Relaxed structures from a DFT study of Ag on Al's site in Al2O3 (R-3c)

They can include metastable forms and reference structures, such as a clean host or a free molecule. Learned potentials proposed many of the starting structures, and made any amorphous part.

A periodic cell (AgAl75O114, charge -1, net moment 1 μB), relaxed in DD-r2SCAN (32.2% exact exchange):
190
Lattice="4.7188 10.8976 -4.2966 7.0782 -9.5354 -4.2966 -11.797 -1.3622 -4.2966" pbc="T T T"
O -0.732 -1.476 -11.801
O 1.633 0.112 -11.82
O -0.911 1.364 -11.822
Al -0.001 -0.001 -10.978
Al 0.008 -2.723 -10.497
Al -2.356 1.364 -10.504
Al 2.358 1.361 -10.515
O -1.633 -5.329 -9.663
O -3.804 -4.075 -9.657
O 0.915 -4.089 -9.663
O -1.631 -2.831 -9.665
O 3.08 -2.836 -9.671
O 0.725 -1.251 -9.668
O 5.44 -1.25 -9.674
O -3.985 -1.249 -9.674
O -1.443 0.001 -9.671
O 3.274 -0.001 -9.682
O -3.985 1.255 -9.666
O 0.721 1.251 -9.681
O 5.441 1.254 -9.679
O -1.635 2.838 -9.674
O 3.081 2.835 -9.687
O -3.801 4.084 -9.666
O 0.911 4.086 -9.677
O -1.639 5.34 -9.665
Al -4.726 -5.435 -8.821
Al 0.003 -5.449 -8.828
Al -2.353 -1.358 -8.828
Al 2.362 -1.357 -8.833
Al 7.072 -1.362 -8.829
Al -4.713 2.722 -8.83
Al 0.004 2.722 -8.837
Al 4.716 2.727 -8.848
Al -2.365 6.809 -8.829
Al -4.716 -8.163 -8.356
Al -2.356 -4.087 -8.355
Al 2.358 -4.083 -8.356
Al -4.715 -0.004 -8.352
Al 4.714 0.005 -8.358
Al 9.437 0.003 -8.353
Al -2.356 4.088 -8.357
Al 2.364 4.079 -8.357
Al -4.736 8.168 -8.352
Al 0.01 0.006 -8.35
O 4.006 1.483 -7.555
O 1.428 2.722 -7.552
O 4.032 4.01 -7.589
O -0.917 -9.539 -7.528
O -3.081 -8.284 -7.528
O -5.447 -6.7 -7.509
O -0.722 -6.704 -7.527
O -3.273 -5.442 -7.515
O 1.448 -5.449 -7.522
O -5.445 -4.202 -7.515
O -0.718 -4.199 -7.522
O 3.987 -4.193 -7.517
O -3.068 -2.618 -7.517
O 1.634 -2.618 -7.524
O 6.355 -2.61 -7.52
O -5.574 -1.4 -7.527
O -0.91 -1.361 -7.522
O 3.812 -1.381 -7.549
O 8.519 -1.345 -7.514
O -3.078 -0.112 -7.519
O 1.647 -0.109 -7.532
O 6.352 -0.108 -7.522
O -5.408 1.486 -7.512
O -0.744 1.477 -7.547
O 8.716 1.476 -7.519
O -3.263 2.731 -7.517
O 6.178 2.723 -7.529
O -5.438 3.978 -7.519
O -0.728 3.983 -7.524
O 8.718 3.977 -7.521
O -7.792 5.559 -7.512
O -3.085 5.558 -7.52
O 1.635 5.551 -7.522
O -5.63 6.804 -7.5
O -0.922 6.807 -7.52
O -3.089 8.063 -7.526
Al -7.079 -6.811 -6.682
Al -2.361 -6.81 -6.687
Al 2.361 -6.808 -6.684
Al -4.7 -2.738 -6.683
Al 0 -2.727 -6.679
Al 4.719 -2.72 -6.685
Al 9.441 -2.698 -6.683
Al -7.043 1.394 -6.667
Al -2.355 1.359 -6.683
Al 7.081 1.362 -6.681
Al -4.718 5.447 -6.679
Al -0.002 5.449 -6.68
Al 4.717 5.45 -6.693
Al -2.361 9.534 -6.687
Al 2.374 1.386 -6.639
Al 2.354 -9.528 -6.206
Al -4.722 -5.454 -6.206
Al -0.001 -5.451 -6.208
Al 4.712 -5.438 -6.208
Al -7.049 -1.359 -6.196
Al -2.356 -1.366 -6.204
Al 2.358 -1.364 -6.222
Al 7.079 -1.359 -6.206
Al -4.701 2.728 -6.208
Al -0.008 2.729 -6.223
Al 4.735 2.742 -6.243
Al -9.458 2.761 -6.205
Al -2.362 6.811 -6.207
Al 2.355 6.808 -6.206
Al 7.073 6.793 -6.209
O 3.099 2.767 -5.566
O 3.166 0.066 -5.469
O 0.835 1.33 -5.455
O 3.087 -8.062 -5.37
O 0.923 -6.815 -5.388
O 5.625 -6.806 -5.369
O -1.643 -5.558 -5.385
O 3.082 -5.558 -5.371
O -8.718 -3.989 -5.37
O -3.999 -3.983 -5.371
O 0.719 -3.988 -5.371
O 5.437 -3.972 -5.368
O -6.162 -2.73 -5.366
O -1.453 -2.74 -5.383
O 3.269 -2.73 -5.373
O -8.722 -1.475 -5.389
O -3.988 -1.479 -5.361
O 0.713 -1.494 -5.385
O 5.451 -1.478 -5.371
O -1.647 0.107 -5.372
O -8.522 1.366 -5.387
O -3.8 1.364 -5.367
O 5.65 1.372 -5.381
O -6.344 2.62 -5.37
O -1.642 2.621 -5.374
O -3.993 4.2 -5.369
O 0.71 4.209 -5.379
O 5.458 4.203 -5.382
O -1.452 5.455 -5.369
O 3.28 5.467 -5.375
O 0.714 6.708 -5.377
O 5.442 6.695 -5.366
O 3.065 8.275 -5.354
O 0.903 9.538 -5.37
O 7.786 -5.537 -5.33
O -6.329 0.113 -5.327
Al -9.441 0 -4.555
Al 2.367 4.08 -4.563
Al 4.72 -8.173 -4.532
Al -2.362 -4.093 -4.534
Al 2.353 -4.09 -4.532
Al -4.705 -0.001 -4.523
Al -0.003 -0.019 -4.528
Al 4.734 0.007 -4.54
Al -2.357 4.091 -4.531
Al 4.705 8.153 -4.516
Al 2.363 -6.814 -4.064
Al -4.727 -2.73 -4.059
Al -0.013 -2.721 -4.05
Al 4.712 -2.718 -4.061
Al -7.073 1.354 -4.057
Al -2.353 1.361 -4.06
Al 4.719 5.443 -4.067
Al 0.011 5.451 -4.053
Ag 2.362 1.355 -3.894
O 1.643 -5.354 -3.223
O -0.922 -4.089 -3.226
O 3.808 -4.089 -3.222
O -3.106 -2.854 -3.217
O 1.629 -2.886 -3.215
O -5.441 -1.258 -3.217
O -0.834 -1.305 -3.237
O 3.991 -1.249 -3.225
O 1.255 -0.285 -3.167
O -3.285 0.006 -3.217
O -0.726 1.249 -3.223
O 4.237 1.248 -3.165
O -5.44 1.257 -3.214
O -3.083 2.835 -3.222
O 1.542 3.057 -3.17
O -0.936 4.104 -3.215
O 3.812 4.085 -3.233
O 1.645 5.416 -3.23
Al -2.4 -1.379 -2.384
Al 2.35 -1.41 -2.375
Al -0.03 2.733 -2.373
Al -0.022 -0.056 -1.903
O -1.649 -0.117 -1.065
O 0.721 1.467 -1.095
O 0.895 -1.398 -1.011

A periodic cell (AgAl75O114, charge -2), relaxed in DD-r2SCAN (32.2% exact exchange):
190
Lattice="4.7188 10.8976 -4.2966 7.0782 -9.5354 -4.2966 -11.797 -1.3622 -4.2966" pbc="T T T"
O -0.731 -1.472 -11.805
O 1.635 0.113 -11.828
O -0.911 1.367 -11.826
Al 0 0.002 -10.982
Al 0.012 -2.721 -10.501
Al -2.356 1.364 -10.504
Al 2.359 1.362 -10.52
O -1.634 -5.322 -9.658
O 0.913 -4.092 -9.666
O -1.626 -2.826 -9.666
O 3.074 -2.837 -9.68
O 0.726 -1.252 -9.678
O -3.976 -1.248 -9.678
O 5.439 -1.248 -9.678
O -1.442 -0.001 -9.678
O 3.273 0 -9.689
O -3.981 1.257 -9.668
O 0.722 1.251 -9.689
O 5.439 1.255 -9.678
O -1.635 2.842 -9.68
O 3.081 2.835 -9.689
O -3.804 4.084 -9.669
O 0.911 4.083 -9.678
O -1.641 5.341 -9.666
O -3.806 -4.062 -9.644
Al 0.001 -5.453 -8.831
Al -4.728 -5.429 -8.816
Al -2.351 -1.354 -8.825
Al 2.36 -1.354 -8.834
Al 7.066 -1.359 -8.825
Al -4.714 2.718 -8.83
Al 0.006 2.719 -8.834
Al 4.71 2.722 -8.834
Al -2.364 6.812 -8.831
Al -4.714 -8.16 -8.363
Al -2.351 -4.09 -8.354
Al 2.355 -4.084 -8.36
Al 9.435 0.008 -8.354
Al -2.356 4.089 -8.36
Al -4.734 8.171 -8.363
Al -4.728 -0.023 -8.344
Al 0.016 0.009 -8.348
Al 4.702 0.009 -8.348
Al 2.359 4.068 -8.348
O 3.815 -1.4 -7.576
O -0.761 1.482 -7.576
O 4.023 4.004 -7.576
O -0.916 -9.538 -7.531
O -3.079 -8.284 -7.531
O -5.449 -6.703 -7.505
O -0.721 -6.706 -7.529
O 1.447 -5.453 -7.524
O -3.269 -5.442 -7.508
O -5.442 -4.213 -7.511
O -0.715 -4.202 -7.522
O 3.977 -4.191 -7.518
O -3.047 -2.625 -7.509
O 1.63 -2.626 -7.53
O 6.354 -2.607 -7.519
O -5.515 -1.443 -7.524
O -0.907 -1.359 -7.524
O 8.515 -1.326 -7.509
O -7.408 -0.13 -7.487
O -3.076 -0.114 -7.519
O 1.645 -0.123 -7.547
O 6.348 -0.105 -7.524
O -5.39 1.496 -7.512
O 4.001 1.486 -7.547
O 8.714 1.482 -7.522
O -3.26 2.737 -7.518
O 1.43 2.722 -7.547
O 6.177 2.725 -7.53
O -5.442 3.981 -7.522
O -0.731 3.987 -7.53
O 8.716 3.98 -7.524
O -7.788 5.567 -7.511
O -3.087 5.559 -7.524
O 1.635 5.551 -7.524
O -5.628 6.806 -7.505
O -0.923 6.806 -7.522
O -3.089 8.063 -7.529
Al -7.081 -6.811 -6.684
Al -2.359 -6.813 -6.685
Al 2.36 -6.81 -6.684
Al -4.676 -2.756 -6.679
Al 0.002 -2.728 -6.677
Al 4.716 -2.717 -6.688
Al 9.443 -2.672 -6.679
Al -7.042 1.386 -6.686
Al -2.352 1.36 -6.688
Al 7.079 1.366 -6.677
Al -4.719 5.446 -6.684
Al -0.005 5.448 -6.677
Al 4.713 5.443 -6.688
Al -2.362 9.535 -6.685
Al 2.359 1.362 -6.539
Al 2.35 -9.527 -6.205
Al -4.722 -5.462 -6.205
Al -0.001 -5.454 -6.207
Al 4.707 -5.433 -6.211
Al -7.007 -1.358 -6.221
Al -2.348 -1.362 -6.198
Al 2.359 -1.364 -6.229
Al 7.071 -1.352 -6.198
Al -4.7 2.726 -6.211
Al -0.002 2.725 -6.229
Al 4.72 2.725 -6.229
Al -9.478 2.784 -6.221
Al -2.364 6.813 -6.207
Al 2.353 6.8 -6.198
Al 7.07 6.793 -6.211
O 3.163 0.036 -5.51
O 0.808 1.328 -5.51
O 3.105 2.721 -5.51
O 3.086 -8.061 -5.369
O 0.919 -6.817 -5.384
O 5.621 -6.802 -5.373
O -1.64 -5.563 -5.382
O 3.078 -5.56 -5.372
O -8.718 -3.991 -5.373
O -3.994 -3.991 -5.369
O 0.719 -3.993 -5.372
O 5.436 -3.97 -5.367
O -6.152 -2.735 -5.362
O -1.453 -2.745 -5.381
O 3.267 -2.737 -5.379
O -8.708 -1.477 -5.397
O 0.707 -1.502 -5.394
O 5.443 -1.476 -5.373
O -1.641 0.11 -5.373
O -8.525 1.371 -5.397
O -3.797 1.363 -5.367
O 5.665 1.364 -5.394
O -6.342 2.619 -5.373
O -1.645 2.625 -5.379
O -3.995 4.2 -5.372
O 0.704 4.224 -5.394
O 5.455 4.198 -5.379
O -1.459 5.459 -5.372
O 3.274 5.452 -5.373
O 0.708 6.716 -5.381
O 5.438 6.693 -5.367
O 0.9 9.54 -5.369
O 7.781 -5.527 -5.31
O -3.975 -1.485 -5.347
O -6.318 0.111 -5.31
O 3.06 8.27 -5.347
Al -9.438 0 -4.57
Al 0.047 0.023 -4.559
Al 4.675 0.029 -4.559
Al 2.355 4.034 -4.559
Al 4.721 -8.17 -4.534
Al -2.357 -4.098 -4.528
Al 2.351 -4.088 -4.533
Al -4.698 -0.003 -4.519
Al -2.357 4.094 -4.533
Al 4.706 8.156 -4.519
Al 2.359 -6.816 -4.063
Al -4.726 -2.731 -4.057
Al 4.716 -2.711 -4.066
Al -7.07 1.35 -4.066
Al -2.347 1.357 -4.066
Al 4.708 5.439 -4.066
Al -0.015 -2.706 -4.047
Al 0.023 5.452 -4.047
Ag 2.359 1.362 -3.549
O 1.64 -5.358 -3.221
O -0.921 -4.091 -3.223
O 3.809 -4.09 -3.225
O -3.11 -2.86 -3.213
O 1.631 -2.892 -3.215
O -5.438 -1.259 -3.211
O -0.852 -1.314 -3.228
O 4 -1.257 -3.225
O 1.231 -0.332 -3.19
O -3.287 0.008 -3.214
O -5.44 1.259 -3.209
O -0.729 1.25 -3.225
O -3.087 2.832 -3.225
O 1.456 3.185 -3.19
O -0.961 4.12 -3.215
O 3.806 4.092 -3.225
O 1.647 5.481 -3.228
Al -2.409 -1.384 -2.383
Al 2.361 -1.406 -2.389
Al -0.039 2.744 -2.389
Al -0.033 -0.065 -1.924
O -1.653 -0.116 -1.065
O 0.715 1.468 -1.1
O 0.895 -1.396 -1.013

A periodic cell (AgAl75O114, net moment 2 μB), relaxed in r2SCAN:
190
Lattice="4.7594 10.9914 -4.332 7.1392 -9.6175 -4.332 -11.8986 -1.3739 -4.332" pbc="T T T"
O -0.734 -1.488 -11.908
O 1.649 0.113 -11.919
O -0.92 1.376 -11.918
Al -0.002 -0.001 -11.076
Al 0.004 -2.749 -10.586
Al -2.379 1.375 -10.587
Al 2.379 1.373 -10.598
O 3.106 -2.86 -9.751
O -4.024 -1.262 -9.753
O 0.728 -1.264 -9.754
O 5.488 -1.262 -9.751
O -1.457 -0.001 -9.751
O 3.302 0 -9.758
O 0.728 1.261 -9.758
O 5.488 1.263 -9.754
O -1.651 2.861 -9.751
O 3.107 2.859 -9.758
O 0.921 4.121 -9.754
O -1.648 -5.378 -9.742
O -3.836 -4.115 -9.74
O 0.921 -4.124 -9.744
O -1.648 -2.858 -9.747
O -4.025 1.264 -9.746
O -3.836 4.118 -9.745
O -1.653 5.385 -9.744
Al -4.766 -5.484 -8.896
Al 0.002 -5.495 -8.901
Al -2.377 -1.374 -8.907
Al 2.38 -1.372 -8.92
Al 7.137 -1.372 -8.907
Al -4.755 2.746 -8.902
Al 0.001 2.746 -8.92
Al 4.757 2.747 -8.92
Al -2.381 6.866 -8.901
Al -4.758 -8.234 -8.414
Al -2.379 -4.123 -8.421
Al 2.377 -4.122 -8.423
Al -4.751 0 -8.419
Al -0.002 0 -8.428
Al 4.759 -0.002 -8.428
Al 9.518 0.002 -8.421
Al -2.379 4.124 -8.423
Al 2.38 4.122 -8.428
Al -4.77 8.24 -8.414
O -0.924 -9.621 -7.587
O -3.106 -8.355 -7.587
O -5.494 -6.757 -7.571
O -0.729 -6.762 -7.586
O -3.302 -5.491 -7.576
O 1.458 -5.497 -7.58
O -5.492 -4.237 -7.577
O -0.728 -4.237 -7.581
O 4.021 -4.229 -7.579
O -3.099 -2.64 -7.579
O 1.644 -2.642 -7.585
O 6.409 -2.632 -7.582
O -5.634 -1.403 -7.588
O -0.92 -1.374 -7.583
O 3.84 -1.389 -7.603
O 8.594 -1.363 -7.579
O -3.105 -0.113 -7.582
O 1.654 -0.12 -7.604
O 6.408 -0.11 -7.583
O -5.464 1.495 -7.574
O -0.744 1.49 -7.603
O 4.035 1.492 -7.604
O 8.792 1.487 -7.581
O 1.449 2.748 -7.604
O 6.224 2.745 -7.585
O -3.294 2.753 -7.579
O -5.487 4.011 -7.579
O -0.731 4.018 -7.585
O 4.041 4.02 -7.603
O 8.79 4.011 -7.581
O -7.864 5.606 -7.577
O -3.11 5.607 -7.581
O 1.65 5.604 -7.583
O -5.68 6.864 -7.571
O -0.926 6.87 -7.581
O -3.112 8.133 -7.586
Al 2.379 1.373 -6.769
Al -7.141 -6.871 -6.738
Al -2.38 -6.869 -6.744
Al 2.379 -6.869 -6.738
Al -4.744 -2.762 -6.738
Al -0.007 -2.753 -6.74
Al 4.761 -2.747 -6.742
Al 9.522 -2.728 -6.738
Al -7.107 1.406 -6.717
Al -2.38 1.371 -6.742
Al 7.146 1.37 -6.74
Al -4.759 5.494 -6.738
Al -0.001 5.503 -6.74
Al 4.757 5.497 -6.742
Al -2.379 9.616 -6.744
Al 2.377 -9.614 -6.254
Al -4.763 -5.5 -6.254
Al 0 -5.498 -6.255
Al 4.747 -5.485 -6.255
Al -2.383 -1.378 -6.258
Al 2.371 -1.403 -6.281
Al 7.143 -1.374 -6.258
Al -4.744 2.753 -6.255
Al -0.021 2.769 -6.281
Al 4.788 2.755 -6.281
Al -2.382 6.87 -6.255
Al 2.377 6.873 -6.258
Al 7.135 6.853 -6.255
Al -7.11 -1.376 -6.235
Al -9.533 2.773 -6.235
O 3.194 0.061 -5.525
O 0.834 1.324 -5.525
O 3.108 2.736 -5.524
O 3.11 -8.132 -5.412
O 0.923 -6.872 -5.419
O 5.672 -6.865 -5.413
O -1.652 -5.608 -5.419
O 3.105 -5.608 -5.413
O 7.854 -5.59 -5.38
O -8.79 -4.021 -5.413
O -4.031 -4.015 -5.415
O 0.726 -4.017 -5.414
O 5.483 -4.009 -5.411
O -6.214 -2.754 -5.41
O -1.461 -2.755 -5.421
O 3.298 -2.756 -5.417
O -8.792 -1.486 -5.432
O -4.026 -1.491 -5.408
O 0.726 -1.497 -5.421
O 5.499 -1.496 -5.417
O -6.389 0.114 -5.38
O -1.666 0.106 -5.417
O -8.596 1.372 -5.432
O -3.834 1.376 -5.411
O 5.692 1.377 -5.421
O -6.402 2.641 -5.413
O -1.656 2.643 -5.417
O -4.029 4.236 -5.413
O 0.72 4.241 -5.421
O 5.496 4.234 -5.417
O -1.463 5.5 -5.414
O 3.304 5.51 -5.417
O 0.724 6.763 -5.421
O 5.488 6.753 -5.411
O 3.101 8.353 -5.408
O 0.918 9.62 -5.415
Al 4.757 -8.242 -4.569
Al -2.381 -4.125 -4.575
Al 2.375 -4.126 -4.57
Al -9.519 0 -4.586
Al -4.746 -0.001 -4.564
Al -0.03 -0.027 -4.574
Al 4.797 -0.012 -4.574
Al -2.382 4.127 -4.57
Al 2.37 4.16 -4.574
Al 4.751 8.232 -4.564
Al 2.381 -6.872 -4.091
Al -0.005 -2.756 -4.087
Al 4.754 -2.751 -4.091
Al -4.762 -2.749 -4.089
Al -7.132 1.367 -4.082
Al -2.38 1.378 -4.091
Al -0.005 5.503 -4.087
Al 4.763 5.493 -4.091
Ag 2.379 1.373 -4.038
O -0.926 -4.125 -3.25
O -0.778 -1.29 -3.256
O 4.028 -1.259 -3.256
O -0.725 1.262 -3.256
O 3.834 4.118 -3.256
O 1.651 5.439 -3.256
O 1.651 -5.395 -3.247
O 3.836 -4.125 -3.247
O -3.118 -2.867 -3.247
O 1.647 -2.886 -3.242
O -5.485 -1.266 -3.244
O 1.341 -0.178 -3.201
O -3.304 0.004 -3.245
O -5.485 1.266 -3.239
O 4.242 1.25 -3.201
O -3.111 2.861 -3.247
O 1.555 3.048 -3.201
O -0.943 4.138 -3.242
Al -2.4 -1.382 -2.406
Al 2.391 -1.419 -2.385
Al -0.045 2.76 -2.385
Al -0.016 -0.025 -1.903
O -1.659 -0.112 -1.078
O 0.729 1.486 -1.1
O 0.913 -1.395 -1.048

A periodic cell (AgAl75O114, charge -1, net moment 1 μB), relaxed in r2SCAN:
190
Lattice="4.7594 10.9914 -4.332 7.1392 -9.6175 -4.332 -11.8986 -1.3739 -4.332" pbc="T T T"
O -0.737 -1.486 -11.9
O 1.648 0.115 -11.919
O -0.918 1.378 -11.919
Al -0.001 0.001 -11.072
Al 0.009 -2.746 -10.583
Al -2.377 1.376 -10.587
Al 2.378 1.374 -10.6
O 3.104 -2.864 -9.757
O -4.022 -1.259 -9.751
O 0.731 -1.262 -9.752
O 5.49 -1.26 -9.759
O 3.302 0 -9.766
O 0.728 1.262 -9.76
O 5.49 1.264 -9.761
O 3.107 2.86 -9.765
O 0.92 4.12 -9.752
O -1.648 -5.371 -9.739
O -3.838 -4.105 -9.731
O 0.922 -4.126 -9.743
O -1.645 -2.852 -9.745
O -1.456 0.002 -9.75
O -4.021 1.266 -9.745
O -1.649 2.86 -9.749
O -3.834 4.117 -9.745
O -1.654 5.385 -9.743
Al -4.768 -5.477 -8.891
Al 0.001 -5.495 -8.902
Al -2.375 -1.368 -8.903
Al 2.384 -1.37 -8.915
Al 7.134 -1.371 -8.905
Al -4.756 2.744 -8.904
Al 0.006 2.744 -8.908
Al 4.756 2.747 -8.92
Al -2.385 6.866 -8.902
Al -4.756 -8.229 -8.421
Al -2.378 -4.121 -8.42
Al 2.377 -4.121 -8.425
Al -4.761 -0.007 -8.418
Al 0.01 0.003 -8.419
Al 4.754 0.002 -8.426
Al 9.519 0.006 -8.42
Al -2.376 4.121 -8.422
Al 2.383 4.111 -8.419
Al -4.776 8.24 -8.419
O -0.924 -9.62 -7.592
O -3.107 -8.354 -7.588
O -5.495 -6.757 -7.566
O -0.729 -6.761 -7.588
O -3.302 -5.487 -7.571
O 1.459 -5.497 -7.584
O -5.494 -4.238 -7.575
O -0.726 -4.236 -7.583
O 4.018 -4.231 -7.58
O -3.096 -2.639 -7.577
O 1.645 -2.644 -7.589
O 6.411 -2.63 -7.583
O -5.631 -1.409 -7.587
O -0.919 -1.373 -7.584
O 3.848 -1.409 -7.635
O 8.591 -1.347 -7.574
O -3.106 -0.113 -7.58
O 1.657 -0.115 -7.602
O 6.405 -0.108 -7.584
O -5.463 1.496 -7.573
O -0.743 1.487 -7.6
O 4.043 1.499 -7.622
O 8.791 1.491 -7.58
O 1.446 2.74 -7.602
O 6.231 2.747 -7.589
O -3.292 2.752 -7.578
O -5.486 4.011 -7.581
O -0.733 4.015 -7.584
O 4.061 4.038 -7.639
O 8.793 4.012 -7.582
O -7.858 5.611 -7.574
O -3.111 5.604 -7.583
O 1.65 5.6 -7.584
O -5.678 6.863 -7.565
O -0.929 6.866 -7.584
O -3.114 8.131 -7.589
Al -7.14 -6.87 -6.737
Al -2.381 -6.868 -6.741
Al 2.381 -6.868 -6.741
Al -4.743 -2.76 -6.74
Al -0.001 -2.751 -6.737
Al 4.76 -2.745 -6.747
Al 9.524 -2.709 -6.738
Al -7.114 1.408 -6.723
Al -2.375 1.37 -6.738
Al 2.406 1.377 -6.689
Al 7.141 1.374 -6.737
Al -4.758 5.493 -6.738
Al -0.002 5.497 -6.736
Al 4.756 5.495 -6.747
Al -2.38 9.617 -6.745
Al 2.376 -9.611 -6.256
Al -4.763 -5.502 -6.252
Al -0.001 -5.5 -6.256
Al 4.751 -5.485 -6.257
Al -2.377 -1.378 -6.253
Al 2.381 -1.387 -6.283
Al 7.139 -1.37 -6.254
Al -4.744 2.75 -6.257
Al -9.55 2.796 -6.253
Al -0.003 2.755 -6.269
Al 4.776 2.762 -6.287
Al 7.134 6.849 -6.258
Al -2.382 6.87 -6.256
Al 2.376 6.866 -6.253
Al -7.109 -1.376 -6.246
O 3.218 0.042 -5.575
O 3.128 2.765 -5.58
O 0.85 1.335 -5.487
O 3.114 -8.132 -5.414
O 0.929 -6.874 -5.43
O 5.674 -6.863 -5.414
O -1.655 -5.608 -5.425
O 3.108 -5.608 -5.415
O 7.85 -5.578 -5.361
O -8.792 -4.025 -5.415
O -4.034 -4.016 -5.414
O 0.726 -4.024 -5.415
O 5.484 -4.007 -5.412
O -6.215 -2.755 -5.411
O -1.465 -2.763 -5.426
O 3.297 -2.76 -5.422
O -8.795 -1.49 -5.433
O -4.024 -1.492 -5.406
O 0.721 -1.509 -5.43
O 5.498 -1.496 -5.417
O -6.387 0.113 -5.375
O -1.658 0.106 -5.414
O -8.599 1.381 -5.435
O -3.832 1.375 -5.412
O 5.697 1.382 -5.423
O -6.401 2.642 -5.414
O -1.653 2.642 -5.416
O -4.028 4.233 -5.414
O 0.717 4.25 -5.426
O 5.503 4.238 -5.424
O -1.465 5.502 -5.415
O 3.307 5.509 -5.418
O 0.719 6.769 -5.425
O 5.489 6.752 -5.411
O 3.094 8.347 -5.4
O 0.914 9.621 -5.415
Al 4.762 -8.241 -4.572
Al -2.382 -4.13 -4.573
Al 2.374 -4.127 -4.572
Al -9.52 0.002 -4.596
Al -4.746 -0.001 -4.564
Al -0.001 -0.027 -4.564
Al 4.753 0.002 -4.597
Al -2.377 4.128 -4.57
Al 2.382 4.113 -4.591
Al 4.747 8.226 -4.557
Al 2.383 -6.874 -4.094
Al -4.765 -2.753 -4.09
Al -0.01 -2.75 -4.084
Al 4.753 -2.743 -4.096
Al -7.134 1.366 -4.089
Al -2.371 1.373 -4.09
Al 0.015 5.501 -4.082
Al 4.758 5.491 -4.097
Ag 2.368 1.368 -3.907
O -0.929 -4.126 -3.251
O -0.825 -1.313 -3.261
O 4.023 -1.263 -3.256
O 3.842 4.125 -3.257
O 1.66 5.493 -3.258
O 1.656 -5.401 -3.249
O 3.84 -4.126 -3.249
O -3.129 -2.876 -3.245
O 1.644 -2.91 -3.241
O -5.486 -1.268 -3.246
O 1.286 -0.278 -3.194
O -3.31 0.005 -3.244
O 4.259 1.248 -3.191
O -5.486 1.268 -3.242
O -0.727 1.259 -3.248
O -3.11 2.857 -3.249
O 1.527 3.144 -3.198
O -0.952 4.146 -3.241
Al -2.414 -1.39 -2.406
Al 2.378 -1.427 -2.395
Al -0.03 2.766 -2.398
Al -0.015 -0.047 -1.913
O -1.66 -0.116 -1.075
O 0.73 1.485 -1.106
O 0.905 -1.407 -1.023
